LaBiO2IBr (Imm2)

This crystal was modelled from LaBiO2I2 (P4mm; itself a constructed crystal) by replacing 50% of the I by Br in an ordered pattern.

VASP relaxed the cell in HSE06+D3, with PBE PAW potentials (O, Br, I_GW, La, Bi_d), a 520 eV cutoff, Gaussian smearing of 0.02 eV, 25% exact exchange screened at 0.2 1/Å, and energies, forces and stresses corrected to twice the k-points along each axis by r2SCAN's change. That geometry also served for G0W0@r2SCAN (VASP).

Computing times, on virtual CPUs of a shared Intel Xeon server
Method | k-points | One run
HSE06+D3 (VASP) | 2×2×2 | 5.7 min on 8 CPUs
r2SCAN+D3(BJ) (VASP) | 4×4×4 | 5.5 min on 4 CPUs
r2SCAN+rVV10 (VASP) | 4×4×4 | 15 min on 1 CPU
TASK (VASP) | 4×4×4 | 15 min on 1 CPU
sX-LDA (VASP) | 3×3×3 | 9.8 min on 16 CPUs
G0W0@r2SCAN (VASP) | 2×2×2 | 18 min on 16 CPUs
evGW0@r2SCAN (VASP) | 2×2×2 | 20 min on 16 CPUs
One run is the wall time to compute the 12-atom cell from scratch, at fixed geometry with those k-points, plus any analysis of its bands, orbitals and charges, which differs between methods. Semilocal runs correct the energies, forces and stresses of HSE06+D3 (VASP) for a coarse k-mesh, and a single run's time leaves them out.

The G0W0@r2SCAN gap is rough, as its basis and k-mesh aren't fully converged. Spin-orbit coupling is left out of the properties listed below, though the crystal holds Bi and I. Optical values are for the mean permittivity over polarisations, from direct transitions, broadened by 0.1 eV or more, and lack excitons, local fields and phonons. They have a k-mesh of their own, which can leave them a few per cent off. For G0W0@r2SCAN they come from the transitions of r2SCAN+D3(BJ), all moved by the difference between the direct gaps, which can jump by a few tenths of an eV where that gap changes its k-point or its bands. For HSE06+D3 they come from its own bands, often on a coarser mesh. The onset of absorption is not the band gap. In tests on known crystals, it was typically 23% too low in PBEsol and 8% too low in r2SCAN, but 9% too high with the hybrid HSE06. HSE06+D3 (VASP): In tests on layered crystals, this functional mostly had a layer's own lattice within 1%, but put the layers 2 to 3% too far apart. The HSE06+D3 k-mesh is coarse, which can put its gap about 0.1 eV off. A review of the runs doubts the onset of strong absorption (10 per μm) from G0W0@r2SCAN (VASP) and evGW0@r2SCAN (VASP), as the result may have an error that comes from the set-up or the analysis.

The crystal is orthorhombic (Imm2). Its primitive cell in extended XYZ format, in Å:
12
Lattice="-4.0085 4.0085 0 -4.0146 -4.0146 0 4.0115 0.0031 9.129" pbc="T T T"
O -6.013 0.001 1.133
O -2.01 -0.007 1.133
O -4.008 -2.005 1.133
O -4.015 1.999 1.133
Br 0 0 3.92
Br -2.007 -2.007 7.427
I -4.012 -0.003 4.192
I -2.004 2.004 7.109
La -4.012 -0.003 9.02
La 0 0 9.006
Bi -2.007 -2.007 2.326
Bi -2.004 2.004 2.315

At 0 K, the machine-learned potential SevenNet-l3i5+D3(BJ) finds no imaginary vibration in a supercell of 48 atoms. Its HSE06+D3 energy of mixing from LaBiO2I2 and LaBiO2Br2 in the P4mm structure is +5 meV/atom.

Method | Band gap (eV) | Volume per atom (Å³) | Onset of strong absorption (10 per μm), in eV
HSE06+D3 | 2.78 | 24.48 | 4.17
G0W0@r2SCAN | 3.23 | n/a | 4.09

In HSE06+D3 the gap is indirect; the valence edge is mainly I p; the conduction edge is mainly Bi p. The self-consistent evGW0@r2SCAN in the program VASP gives a band gap of 3.36 eV. Local-orbital vdW-DF-C09 in the program SIESTA disagrees on the band gap, giving 1.76 eV. All-electron LDA in the program Elk disagrees on the band gap, giving 1.77 eV. PBEsol+D3(BJ) in the program GPAW has no result, as it didn't converge within the allowed steps.